Relaxed structures from a DFT study of an O vacancy holding one H in amorphous In-Ga-Zn oxide (In:Ga:Zn = 3:2:1)

They can include metastable forms and reference structures, such as a clean host or a free molecule. Learned potentials proposed many of the starting structures, and made any amorphous part.

A periodic cell (Ga24HIn36O101Zn12, charge -1), relaxed in r2SCAN:
174
Lattice="13.0773 0 0 0 13.0773 0 0 0 13.0773" pbc="T T T"
O 7.274 1.059 0.089
In 1.043 3.946 0.284
O 5.32 6.716 0.437
O 1.035 10.503 0.398
In 10.605 9.39 0.554
Ga 11.817 1.182 0.743
O 3.103 12.642 0.691
In 8.95 5.123 0.919
O 12.613 8.239 0.932
In 8.71 12.734 0.863
O 2.855 4.896 1.045
O 3.177 8.911 1.097
O 1.864 2.231 1.308
O 7.702 11.019 1.395
O 0.066 0.054 1.47
O 4.887 1.372 1.578
Zn 7.741 8.484 1.562
In 6.746 2.412 1.655
Ga 1.234 8.905 1.742
O 5.358 4.024 1.775
O 11.335 2.37 2.087
O 0.197 4.643 2.081
O 10.456 5.825 2.142
O 7.857 6.581 2.14
O 11.003 10.869 2.073
In 12.375 6.52 2.222
In 3.584 2.929 2.288
O 8.49 3.533 2.25
In 5.944 5.908 2.436
O 6.077 9.184 2.415
In 13.073 11.155 2.358
O 9.579 8.637 2.466
Zn 4.092 12.762 2.484
O 9.068 0.577 2.629
Ga 2.618 5.81 2.645
O 1.346 7.17 2.601
Ga 4.312 8.626 2.621
Zn 1.236 0.862 2.931
Ga 9.664 2.277 2.859
Ga 12.532 3.374 3.13
O 4.177 6.807 3.092
H 3.079 11.506 3.057
Ga 6.814 10.835 3.163
O 5.902 12.462 3.275
Ga 10.082 10.091 3.519
O 3.093 1.103 3.6
O 6.689 2.207 3.816
O 2.937 4.346 3.845
In 9.482 6.836 3.764
O 0.553 2.255 4.014
O 8.597 11.048 4.034
O 0.659 12.285 4.123
O 11.798 6.991 4.242
O 3.645 9.297 4.196
O 6.279 5.11 4.364
Zn 2.282 10.756 4.44
Zn 9.222 12.952 4.429
Ga 6.27 0.619 4.597
O 11.605 3.938 4.563
O 9.387 2.245 4.669
In 7.811 3.749 4.788
Zn 12.844 8.502 4.84
O 11.252 9.717 4.888
Zn 1.766 3.354 5.047
O 6.242 10.409 5.011
O 9.181 5.339 5.206
Ga 3.265 0.573 5.333
O 8.743 8.209 5.398
O 10.881 13.002 5.4
In 4.728 5.728 5.513
Ga 4.923 9.287 5.538
Ga 12.715 12.769 5.54
O 5.725 7.622 5.732
O 1.136 9.528 5.723
O 7.656 13.053 5.722
O 4.965 1.028 5.843
In 11.025 2.302 5.906
In 11.891 5.473 5.874
O 2.974 11.949 5.88
O 2.946 6.482 6.032
Zn 7.764 10.931 6.005
O 2.453 1.906 6.415
O 12.739 1.288 6.556
Ga 7.33 7.902 6.555
Zn 2.436 8.197 6.643
In 10.308 8.919 6.615
O 0.827 3.902 6.723
O 0.262 6.728 6.661
O 7.989 3.317 6.928
O 3.914 9.501 7.1
O 9.36 10.806 7.132
O 12.666 11.716 7.07
O 4.911 4.356 7.194
Zn 1.743 5.512 7.183
O 10.985 3.903 7.251
O 10.813 6.891 7.265
In 7.886 1.149 7.443
In 9.354 5.245 7.386
Ga 0.543 10.162 7.435
Ga 0.892 2.222 7.531
Ga 3.537 11.396 7.548
In 4.208 2.231 7.564
In 10.754 12.356 7.637
O 9.969 1.237 7.654
O 7.73 6.492 7.7
O 7.108 9.368 7.689
O 11.95 9.246 7.96
Zn 6.594 3.707 8.139
Ga 12.578 7.44 8.201
O 1.286 8.523 8.292
O 6.077 1.686 8.357
O 3.676 0.241 8.478
O 1.912 11.082 8.483
O 5.091 11.275 8.564
O 2.37 5.937 8.911
O 7.576 12.668 8.939
O 5.344 7.226 9.064
In 5.415 9.306 9.147
In 8.37 10.627 9.108
Ga 5.548 12.993 9.091
O 0.87 1.455 9.217
In 10.331 2.682 9.177
In 4.323 5.306 9.157
O 3.627 3.258 9.279
Ga 7.01 6.575 9.388
O 9.661 4.772 9.48
O 10.43 11.549 9.572
O 6.462 4.779 9.707
O 9.574 8.955 9.739
In 2.032 12.818 9.819
O 12.563 6.649 9.883
Zn 11.305 9.787 9.862
O 12.12 3.368 10.038
O 8.414 2.448 10.124
In 2.07 9.241 10.071
O 11.03 0.932 10.375
O 6.978 9.838 10.488
Ga 12.693 1.707 10.708
O 13.037 9.523 10.728
In 1.608 5.598 10.752
O 5.737 0.247 10.869
In 11.372 5.128 10.862
O 7.975 6.698 10.912
O 4.044 9.101 10.894
In 7.708 0.782 11.024
Ga 3.299 2.694 10.962
In 8.181 4.383 11.037
O 2.152 11.081 11.157
O 3.887 5.637 11.273
Ga 9.048 8.119 11.276
Ga 10.535 12.436 11.323
O 2.917 0.916 11.367
O 1.786 3.63 11.427
O 0.31 12.872 11.363
O 1.829 7.616 11.597
O 8.624 12.08 11.744
In 12.787 7.702 11.915
Ga 0.198 11.029 11.881
O 10.698 7.818 12.135
O 4.681 2.763 12.155
O 9.93 4.635 12.248
O 13.045 5.543 12.243
O 11.365 10.934 12.184
In 3.883 7.52 12.282
In 7.039 10.611 12.407
O 12.884 2.119 12.596
In 4.846 0.563 12.71
In 5.082 4.69 12.794
O 8.482 9.033 12.843
O 7.221 4.353 12.889
In 3.263 10.73 12.912
O 5.223 11.403 12.896
O 10.442 0.377 13.015
In 1.533 0.67 12.989

A periodic cell (Ga24HIn36O101Zn12, charge -1), relaxed in HSE06:
174
Lattice="13.0773 0 0 0 13.0773 0 0 0 13.0773" pbc="T T T"
O 7.27 1.082 0.105
In 1.038 3.936 0.28
O 5.297 6.713 0.443
O 1.019 10.506 0.411
In 10.599 9.395 0.546
Ga 11.82 1.178 0.745
O 3.098 12.646 0.692
In 8.951 5.123 0.917
O 12.621 8.211 0.918
In 8.7 12.766 0.863
O 2.837 4.875 1.053
O 3.167 8.925 1.094
O 1.853 2.225 1.297
O 7.679 11.07 1.378
O 0.065 0.047 1.469
O 4.874 1.381 1.576
Zn 7.721 8.455 1.551
In 6.73 2.406 1.674
Ga 1.223 8.882 1.726
O 5.359 4.02 1.764
O 0.14 4.636 2.033
O 11.336 2.364 2.088
O 10.437 5.856 2.14
O 11.01 10.839 2.058
O 8.492 3.51 2.195
In 12.366 6.517 2.225
O 7.832 6.56 2.152
In 3.563 2.938 2.26
O 6.071 9.204 2.388
In 13.07 11.152 2.361
In 5.93 5.884 2.457
O 9.553 8.637 2.462
Zn 4.076 12.774 2.493
O 9.089 0.578 2.631
Ga 2.624 5.805 2.642
O 1.345 7.152 2.587
Ga 4.315 8.626 2.605
Ga 9.66 2.281 2.847
Zn 1.225 0.851 2.946
H 3.022 11.495 3.031
Ga 12.527 3.378 3.123
O 4.178 6.81 3.07
Ga 6.806 10.844 3.151
O 5.876 12.458 3.299
Ga 10.058 10.093 3.496
O 3.084 1.099 3.609
O 6.737 2.196 3.814
O 2.906 4.324 3.812
In 9.468 6.842 3.759
O 0.545 2.262 4.001
O 8.589 11.063 4.01
O 0.62 12.282 4.125
O 11.812 7.03 4.231
O 3.667 9.296 4.183
O 6.245 5.072 4.379
Zn 9.228 12.963 4.429
Zn 2.3 10.751 4.458
Ga 6.272 0.625 4.599
O 11.651 3.974 4.575
O 9.422 2.288 4.658
Zn 12.843 8.616 4.709
In 7.81 3.748 4.811
O 11.228 9.749 4.867
O 6.261 10.384 5.001
Zn 1.765 3.334 5.051
O 9.155 5.349 5.192
Ga 3.284 0.572 5.338
O 8.757 8.217 5.403
O 10.863 13.008 5.427
Ga 4.932 9.278 5.532
Ga 12.691 12.767 5.546
In 4.767 5.737 5.583
O 5.75 7.622 5.737
O 1.129 9.53 5.73
O 7.66 13.063 5.718
O 4.974 1.055 5.835
In 11.039 2.337 5.91
In 11.898 5.522 5.858
O 3.009 11.948 5.882
Zn 7.779 10.938 5.98
O 2.974 6.464 6.066
O 2.47 1.874 6.436
O 12.733 1.295 6.543
Ga 7.351 7.915 6.564
Zn 2.42 8.184 6.645
In 10.329 8.931 6.594
O 0.879 3.866 6.748
O 0.276 6.679 6.719
O 7.989 3.303 6.928
O 3.91 9.496 7.075
O 9.36 10.797 7.128
O 12.646 11.713 7.072
O 10.991 3.929 7.235
O 4.918 4.349 7.225
Zn 1.76 5.487 7.22
O 10.813 6.907 7.233
In 7.885 1.137 7.443
In 9.371 5.252 7.375
Ga 0.539 10.165 7.44
Ga 0.903 2.191 7.533
In 4.21 2.212 7.59
Ga 3.534 11.369 7.553
In 10.738 12.355 7.635
O 9.962 1.24 7.666
O 7.753 6.491 7.69
O 7.109 9.358 7.712
O 11.949 9.244 7.957
Zn 6.598 3.683 8.153
Ga 12.573 7.444 8.206
O 1.284 8.535 8.306
O 6.086 1.672 8.353
O 3.694 0.232 8.499
O 1.905 11.095 8.482
O 5.063 11.249 8.598
O 2.39 5.916 8.948
O 7.558 12.653 8.922
O 5.364 7.218 9.056
In 8.365 10.623 9.101
Ga 5.557 12.968 9.103
O 0.876 1.426 9.219
In 10.32 2.665 9.188
In 4.343 5.3 9.176
In 5.429 9.294 9.173
O 3.665 3.25 9.302
Ga 7.027 6.57 9.37
O 9.673 4.752 9.465
O 10.41 11.558 9.563
O 6.487 4.783 9.706
O 9.565 8.977 9.754
In 2.052 12.806 9.834
O 12.515 6.669 9.888
Zn 11.3 9.8 9.864
O 12.107 3.337 10.031
In 2.06 9.227 10.087
O 8.429 2.454 10.167
O 11.032 0.918 10.384
O 6.978 9.866 10.499
Ga 12.694 1.68 10.703
O 13.035 9.517 10.744
In 11.391 5.103 10.836
In 1.647 5.594 10.784
O 5.737 0.272 10.874
O 7.993 6.715 10.886
O 4.035 9.057 10.865
In 7.69 0.81 11.048
Ga 3.311 2.692 10.978
In 8.207 4.411 11.03
O 2.162 11.057 11.165
O 3.91 5.634 11.283
Ga 9.043 8.139 11.283
Ga 10.517 12.435 11.325
O 2.919 0.916 11.379
O 1.802 3.63 11.439
O 0.336 12.857 11.37
O 1.828 7.606 11.609
O 8.608 12.117 11.748
In 12.775 7.684 11.902
Ga 0.193 11.023 11.888
O 10.695 7.867 12.142
O 4.682 2.769 12.174
O 9.941 4.696 12.235
O 13.056 5.53 12.205
O 11.358 10.941 12.17
In 3.889 7.516 12.273
In 7.035 10.635 12.411
O 12.884 2.101 12.588
In 4.834 0.563 12.713
In 5.114 4.694 12.788
O 8.463 9.046 12.849
O 7.237 4.406 12.86
In 3.247 10.741 12.933
O 5.202 11.404 12.861
O 10.443 0.37 13.028
In 1.529 0.667 12.992

A periodic cell (Ga24HIn36O101Zn12, charge +1), relaxed in r2SCAN:
174
Lattice="13.0773 0 0 0 13.0773 0 0 0 13.0773" pbc="T T T"
O 7.346 1.142 0.054
In 1.117 4.01 0.261
O 5.335 6.732 0.502
In 10.639 9.495 0.64
O 0.94 10.45 0.607
Ga 11.889 1.186 0.818
O 12.429 8.242 0.754
In 8.94 5.125 0.935
Ga 1.424 8.639 0.922
In 8.764 12.818 0.879
O 2.918 4.911 1.039
O 3.401 9.055 0.975
O 2.96 12.228 1.044
O 1.955 2.25 1.284
O 7.829 11.038 1.388
H 2.278 11.604 1.362
O 0.148 0.041 1.523
O 4.889 1.443 1.465
In 6.806 2.518 1.65
Zn 7.794 8.493 1.562
O 5.351 4.057 1.875
O 0.256 4.735 2.069
O 10.46 5.868 2.112
O 11.42 2.39 2.151
O 7.859 6.602 2.154
In 12.371 6.603 2.158
O 11.024 10.934 2.174
O 1.391 7.293 2.257
In 3.585 2.971 2.364
O 8.532 3.603 2.365
O 6.148 9.239 2.415
Zn 4.348 12.882 2.371
In 5.921 5.983 2.491
O 9.591 8.693 2.509
In 0.006 11.085 2.534
O 9.097 0.658 2.645
Ga 2.628 5.894 2.593
Ga 4.347 8.742 2.582
Ga 9.743 2.34 2.907
Zn 1.258 0.856 2.985
Ga 12.638 3.441 3.134
O 4.14 6.941 3.108
Ga 6.893 10.842 3.196
O 5.971 12.474 3.274
O 3.172 0.931 3.529
Ga 10.1 10.125 3.598
In 9.463 6.884 3.74
O 6.677 2.247 3.805
O 2.947 4.453 3.862
O 0.743 2.369 3.967
O 3.676 9.647 4.053
O 8.625 11.113 4.07
O 11.808 7.042 4.173
O 0.771 12.364 4.264
O 6.321 5.213 4.428
Zn 9.274 13.024 4.447
Ga 6.306 0.661 4.614
O 11.724 3.915 4.609
Zn 2.051 10.687 4.601
O 9.426 2.283 4.715
In 7.849 3.805 4.752
Zn 12.803 8.489 4.948
O 11.233 9.724 4.986
O 6.284 10.461 5.046
Zn 1.802 3.455 5.139
O 9.322 5.371 5.214
Ga 3.266 0.509 5.308
O 8.701 8.222 5.41
Ga 4.876 9.413 5.491
O 10.918 13.008 5.453
In 4.714 5.787 5.556
Ga 12.752 12.798 5.641
O 7.695 0.049 5.735
O 5.65 7.724 5.698
O 4.955 1.002 5.821
In 11.687 5.566 5.797
O 1.1 9.48 5.861
O 2.999 11.892 5.891
In 11.062 2.352 5.963
O 2.919 6.557 6.047
Zn 7.786 11.033 6.033
O 2.465 1.848 6.38
Ga 7.266 7.929 6.54
O 12.762 1.326 6.614
O 0.152 6.733 6.617
In 10.23 8.951 6.681
Zn 2.472 8.229 6.784
O 7.965 3.401 6.904
O 0.932 3.877 6.864
Zn 1.693 5.598 7.147
O 3.919 9.54 7.1
O 4.807 4.386 7.215
O 9.346 10.844 7.191
O 12.695 11.745 7.171
O 10.959 3.962 7.307
O 10.721 6.942 7.309
In 7.939 1.248 7.45
In 9.284 5.273 7.444
In 4.2 2.225 7.527
Ga 0.51 10.158 7.546
Ga 0.976 2.176 7.574
Ga 3.528 11.417 7.596
O 10.015 1.297 7.694
O 7.601 6.466 7.674
In 10.754 12.395 7.668
O 7.132 9.328 7.772
O 11.93 9.249 8.022
Zn 6.52 3.782 8.056
Ga 12.499 7.426 8.177
O 6.074 1.688 8.291
O 1.28 8.49 8.385
O 3.654 0.223 8.51
O 1.928 11.053 8.596
O 5.106 11.276 8.584
O 7.639 12.68 8.886
O 2.196 5.814 8.992
Ga 5.591 13.008 9.018
O 5.224 7.222 9.095
In 5.434 9.298 9.139
In 10.396 2.776 9.197
In 8.367 10.639 9.152
O 0.907 1.472 9.307
O 3.541 3.18 9.264
In 4.182 5.267 9.26
Ga 6.893 6.539 9.386
O 9.582 4.787 9.54
O 10.501 11.629 9.624
O 6.388 4.74 9.699
O 12.528 6.537 9.792
O 9.587 9.022 9.813
Zn 11.322 9.853 9.911
In 2.044 12.813 9.909
O 8.421 2.442 10.019
O 12.23 3.545 10.111
In 2.043 9.281 10.138
In 0.897 4.865 10.212
O 11.085 1.069 10.431
O 6.938 9.902 10.552
O 5.856 0.263 10.774
Ga 12.747 1.8 10.793
O 13.05 9.503 10.794
In 7.846 0.732 10.897
O 7.869 6.683 10.907
Ga 3.352 2.61 10.967
In 11.073 5.277 11.027
O 4.028 9.11 10.957
In 8.035 4.282 11.064
Ga 9.073 8.008 11.241
O 3.949 5.606 11.328
O 2.163 11.076 11.308
O 1.782 3.421 11.428
Ga 10.643 12.495 11.357
O 3.065 0.796 11.532
O 0.344 12.839 11.458
O 10.666 7.249 11.833
In 12.771 7.563 11.772
O 8.719 12.113 11.756
O 4.801 2.814 12.038
Ga 0.222 10.995 12.015
O 13.047 5.447 12.133
O 1.768 7.96 12.224
O 11.384 10.911 12.212
O 9.789 4.334 12.309
In 3.863 7.419 12.295
In 7.214 10.649 12.441
In 5.16 0.757 12.607
In 3.702 10.648 12.612
O 12.93 2.126 12.662
O 8.69 8.989 12.84
In 5.055 4.702 12.877
O 7.171 4.292 12.985
O 5.418 11.647 12.954
O 10.54 0.365 13.058
In 1.593 0.664 13.056

A periodic cell (Ga24HIn36O101Zn12, charge +1), relaxed in HSE06:
174
Lattice="13.0773 0 0 0 13.0773 0 0 0 13.0773" pbc="T T T"
O 7.332 1.152 0.076
In 1.099 4.004 0.255
O 5.305 6.731 0.529
In 10.628 9.479 0.611
O 0.92 10.438 0.621
O 12.407 8.23 0.746
Ga 11.893 1.168 0.827
Ga 1.41 8.63 0.928
In 8.766 12.836 0.875
O 2.897 4.896 1.03
In 8.928 5.134 0.954
O 3.385 9.066 0.984
O 2.933 12.203 1.033
O 1.927 2.24 1.273
H 2.233 11.578 1.297
O 7.79 11.084 1.363
O 0.135 0.009 1.534
O 4.871 1.442 1.474
Zn 7.76 8.476 1.555
In 6.791 2.513 1.666
O 5.345 4.049 1.874
O 0.193 4.724 2.03
O 11.415 2.389 2.146
O 10.434 5.908 2.127
O 10.96 10.947 2.101
O 7.822 6.592 2.176
In 12.356 6.606 2.163
O 1.38 7.267 2.234
In 3.553 2.983 2.313
O 8.527 3.594 2.337
O 6.125 9.261 2.398
Zn 4.304 12.893 2.378
In 5.893 5.96 2.525
O 9.548 8.702 2.498
In 13.021 11.015 2.542
O 9.109 0.663 2.639
Ga 2.621 5.88 2.587
Ga 4.335 8.734 2.582
Ga 9.736 2.343 2.887
Zn 1.23 0.818 3.008
Ga 12.622 3.445 3.134
O 4.124 6.938 3.095
Ga 6.854 10.86 3.186
O 5.924 12.478 3.294
O 3.14 0.918 3.543
Ga 10.031 10.168 3.531
In 9.445 6.912 3.739
O 6.739 2.239 3.803
O 2.857 4.401 3.797
O 0.671 2.326 3.975
O 8.579 11.152 4.031
O 11.84 7.167 4.15
O 3.682 9.636 4.059
O 0.76 12.31 4.265
O 6.295 5.175 4.45
Zn 9.283 13.054 4.446
Zn 12.819 8.865 4.509
Ga 6.309 0.67 4.609
O 11.801 3.995 4.646
O 9.489 2.329 4.699
Zn 2.081 10.684 4.674
In 7.867 3.807 4.77
O 11.162 9.839 4.931
O 6.286 10.452 5.047
Zn 1.767 3.407 5.128
O 9.314 5.39 5.195
Ga 3.294 0.51 5.315
O 8.727 8.245 5.424
Ga 4.883 9.406 5.503
O 10.913 13.01 5.454
Ga 12.736 12.78 5.626
O 7.701 0.061 5.724
In 11.749 5.694 5.738
In 4.808 5.808 5.686
O 5.701 7.736 5.718
O 4.969 1.045 5.805
O 1.07 9.473 5.863
O 3.041 11.901 5.91
In 11.102 2.401 5.965
Zn 7.812 11.041 5.995
O 2.984 6.511 6.101
O 2.487 1.807 6.406
O 12.761 1.311 6.601
Ga 7.311 7.954 6.57
In 10.301 8.972 6.625
O 0.222 6.627 6.717
Zn 2.414 8.194 6.739
O 7.976 3.386 6.901
O 0.992 3.816 6.891
O 3.887 9.527 7.073
Zn 1.757 5.527 7.194
O 9.352 10.831 7.183
O 12.675 11.729 7.156
O 10.955 3.942 7.338
O 4.843 4.372 7.274
O 10.757 6.956 7.252
In 7.948 1.23 7.441
In 9.336 5.281 7.421
Ga 0.502 10.148 7.538
Ga 0.987 2.123 7.577
In 4.207 2.206 7.556
Ga 3.521 11.38 7.615
O 10.009 1.284 7.698
O 7.652 6.468 7.67
In 10.747 12.393 7.655
O 7.127 9.324 7.812
O 11.936 9.236 8.026
Zn 6.553 3.731 8.099
Ga 12.538 7.42 8.178
O 6.089 1.659 8.278
O 1.287 8.497 8.397
O 3.672 0.204 8.531
O 1.911 11.061 8.603
O 5.064 11.234 8.652
O 7.619 12.66 8.885
O 2.228 5.772 9.046
Ga 5.592 12.977 9.035
O 5.259 7.207 9.091
In 8.371 10.63 9.137
In 10.397 2.779 9.188
In 5.455 9.274 9.191
O 0.912 1.444 9.317
O 3.598 3.158 9.3
In 4.212 5.246 9.297
Ga 6.927 6.523 9.371
O 9.595 4.796 9.538
O 10.498 11.639 9.611
O 6.425 4.735 9.712
O 12.53 6.543 9.801
O 9.583 9.045 9.831
Zn 11.324 9.862 9.912
In 2.057 12.804 9.929
O 8.447 2.453 10.055
O 12.224 3.543 10.118
In 2.042 9.29 10.134
In 0.877 4.86 10.216
O 11.094 1.067 10.431
O 6.951 9.92 10.568
O 5.855 0.323 10.772
Ga 12.745 1.803 10.792
O 13.062 9.493 10.806
In 7.839 0.746 10.889
O 7.881 6.699 10.897
Ga 3.342 2.609 10.997
In 11.071 5.296 11.019
O 4.011 9.076 10.973
In 8.064 4.302 11.073
Ga 9.072 8.022 11.242
O 3.998 5.61 11.344
O 2.178 11.058 11.312
Ga 10.642 12.497 11.349
O 1.769 3.426 11.428
O 3.053 0.796 11.548
O 0.363 12.81 11.477
O 10.675 7.275 11.815
In 12.776 7.557 11.772
O 8.713 12.148 11.753
Ga 0.219 10.981 12.024
O 4.767 2.816 12.093
O 13.04 5.444 12.122
O 1.762 7.943 12.246
O 11.378 10.899 12.186
O 9.791 4.398 12.322
In 3.841 7.4 12.316
In 7.22 10.681 12.435
In 5.161 0.763 12.615
In 3.703 10.63 12.612
O 12.929 2.099 12.66
O 8.682 8.996 12.845
In 5.088 4.709 12.881
O 5.401 11.651 12.9
O 7.181 4.317 12.973
O 10.544 0.356 13.06
In 1.58 0.65 13.064

A periodic cell (Ga24HIn36O101Zn12, charge +1), relaxed in r2SCAN:
174
Lattice="13.0773 0 0 0 13.0773 0 0 0 13.0773" pbc="T T T"
In 1.646 0.712 0.007
O 7.327 1.126 0.043
In 1.186 4.129 0.207
O 5.391 6.742 0.488
O 0.942 10.507 0.488
In 10.65 9.527 0.634
Ga 11.904 1.213 0.789
O 2.809 5.423 0.811
O 12.481 8.219 0.806
O 3.146 12.501 0.811
In 8.919 5.126 0.93
Ga 1.369 8.731 0.884
In 8.742 12.838 0.866
O 3.339 9.034 1.021
O 2.102 2.443 1.146
O 7.864 11.03 1.4
O 0.173 0.096 1.531
O 4.986 1.427 1.526
In 6.781 2.567 1.57
Zn 7.813 8.494 1.554
O 5.224 4.083 1.833
O 11.431 2.447 2.106
O 0.309 4.849 2.066
O 10.415 5.795 2.169
O 7.862 6.607 2.154
In 12.265 6.606 2.167
O 11.128 10.884 2.194
O 8.514 3.587 2.334
Zn 4.341 12.801 2.312
O 6.161 9.238 2.402
In 3.642 2.798 2.478
In 5.922 5.971 2.455
O 1.451 7.412 2.49
O 9.619 8.683 2.512
In 0.138 11.097 2.451
O 9.178 0.64 2.631
Ga 2.72 5.833 2.581
Ga 4.376 8.742 2.575
Ga 9.752 2.348 2.873
Zn 1.227 0.79 3.046
Ga 12.661 3.495 3.071
O 4.16 6.941 3.124
Ga 6.916 10.838 3.185
H 1.631 7.987 3.256
O 5.953 12.446 3.274
O 3.159 0.862 3.515
Ga 10.143 10.12 3.6
O 6.661 2.261 3.768
O 0.862 2.456 3.796
O 2.993 4.418 3.812
In 9.409 6.886 3.768
O 3.658 9.593 4.056
O 8.649 11.098 4.065
O 11.778 7.041 4.173
O 0.737 12.345 4.28
O 6.325 5.211 4.396
Zn 9.265 13.021 4.433
Ga 6.303 0.67 4.572
O 11.793 3.888 4.601
Zn 2.047 10.681 4.589
O 9.428 2.296 4.68
In 7.833 3.786 4.744
O 11.208 9.709 5.035
O 6.289 10.439 5.031
Zn 1.788 3.462 5.119
Zn 12.737 8.454 5.064
O 9.328 5.345 5.215
Ga 3.279 0.492 5.311
O 8.665 8.206 5.433
In 4.723 5.798 5.54
Ga 4.875 9.405 5.49
O 10.882 12.99 5.476
Ga 12.711 12.768 5.647
O 7.683 0.056 5.714
O 5.645 7.716 5.702
O 4.958 1.035 5.783
In 11.659 5.539 5.786
O 1.083 9.486 5.853
O 3.02 11.872 5.869
In 11.034 2.344 5.954
O 2.892 6.573 5.958
Zn 7.78 11.038 6.011
O 2.463 1.858 6.339
O 12.782 1.353 6.507
O 0.124 6.757 6.575
Ga 7.235 7.932 6.583
In 10.179 8.936 6.715
O 0.933 3.893 6.832
Zn 2.468 8.23 6.775
O 7.952 3.385 6.897
Zn 1.687 5.624 7.096
O 3.905 9.537 7.078
O 4.807 4.402 7.187
O 9.306 10.838 7.197
O 12.669 11.757 7.197
O 10.957 3.953 7.293
O 10.708 6.926 7.304
In 9.271 5.25 7.446
In 7.905 1.223 7.467
Ga 0.963 2.181 7.53
In 4.195 2.23 7.506
Ga 0.496 10.164 7.544
Ga 3.522 11.39 7.591
O 9.989 1.29 7.69
O 7.606 6.459 7.687
In 10.714 12.381 7.674
O 7.082 9.329 7.803
O 11.914 9.249 8.006
Zn 6.506 3.771 8.057
Ga 12.486 7.431 8.16
O 6.052 1.69 8.3
O 3.65 0.221 8.442
O 1.268 8.487 8.37
O 1.906 11.058 8.56
O 5.021 11.239 8.698
O 2.173 5.82 8.944
O 7.563 12.66 8.905
O 5.231 7.205 9.04
Ga 5.543 12.993 9.051
O 0.878 1.478 9.248
In 10.376 2.744 9.213
O 3.557 3.202 9.235
In 4.165 5.288 9.23
In 5.407 9.274 9.249
In 8.333 10.627 9.158
Ga 6.888 6.526 9.397
O 9.577 4.757 9.537
O 10.452 11.617 9.621
O 6.39 4.726 9.701
O 12.502 6.531 9.763
O 9.584 8.995 9.78
Zn 11.303 9.851 9.903
In 2.034 12.832 9.864
O 8.402 2.413 10.038
O 12.209 3.521 10.107
In 0.854 4.852 10.138
In 2.063 9.287 10.116
O 11.075 1.055 10.425
O 6.982 9.816 10.58
O 5.756 0.303 10.805
Ga 12.752 1.759 10.791
O 13.045 9.498 10.756
Ga 3.361 2.647 10.945
O 7.883 6.663 10.909
In 7.74 0.749 10.963
In 11.059 5.271 11.021
O 3.974 9.042 10.998
In 8.025 4.263 11.058
Ga 9.065 8.014 11.232
O 2.15 11.095 11.238
O 3.988 5.626 11.287
Ga 10.594 12.5 11.35
O 3.001 0.857 11.426
O 1.799 3.499 11.376
O 0.335 12.884 11.42
In 12.76 7.566 11.74
O 10.667 7.263 11.849
O 8.689 12.117 11.757
Ga 0.214 11.043 11.921
O 4.766 2.782 12.087
O 13.01 5.458 12.096
O 11.371 10.905 12.174
O 9.768 4.345 12.307
O 1.708 7.958 12.268
In 3.766 7.354 12.404
In 7.203 10.614 12.457
In 4.968 0.646 12.662
O 12.967 2.141 12.651
In 3.538 10.733 12.749
In 5.051 4.705 12.831
O 8.712 8.985 12.845
O 5.414 11.532 12.906
O 7.155 4.262 12.998
O 10.553 0.352 13.063
